Relaxed structures from a DFT study of the gas-phase insertion HfCl4 + SiF2 → Hf(SiClF2)Cl3

They can include metastable forms and fragments. Learned potentials proposed many of the starting structures.

A free molecule (4 Cl, 2 F, 1 Hf and 1 Si atoms, singlet), relaxed in ωB97X-D3(BJ):
8
pbc="F F F"
Hf 1.102 -0.139 0.395
Cl 1.839 1.852 1.325
Cl 2.574 -0.54 -1.354
Cl 1.131 -1.659 2.146
F -2.69 0.392 0.477
Si -1.355 0.506 -0.375
F -1.795 1.147 -1.76
Cl -0.806 -1.558 -0.854

An intermediate (4 Cl, 2 F, 1 Hf and 1 Si atoms, singlet), relaxed in ωB97X-D3(BJ):
8
pbc="F F F"
Hf 0.438 0.096 0.547
Cl -0.13 1.733 2.084
Cl -2.064 -0.66 0.229
Cl 0.957 -1.762 1.827
Cl 2.514 0.797 -0.226
F 0.143 -1.087 -1.374
Si -1.304 -0.267 -1.88
F -0.555 1.15 -1.207

The reactants' complex (4 Cl, 2 F, 1 Hf and 1 Si atoms, singlet), relaxed in ωB97X-D3(BJ):
8
pbc="F F F"
Hf -0.83 -0.265 0.473
Cl -2.704 0.799 1.335
Cl -1.664 -1.045 -1.542
Cl -0.507 -1.923 2.062
Cl 0.5 1.801 0.585
F 1.193 -0.783 -0.284
Si 2.315 0.527 -0.595
F 1.698 0.889 -2.034
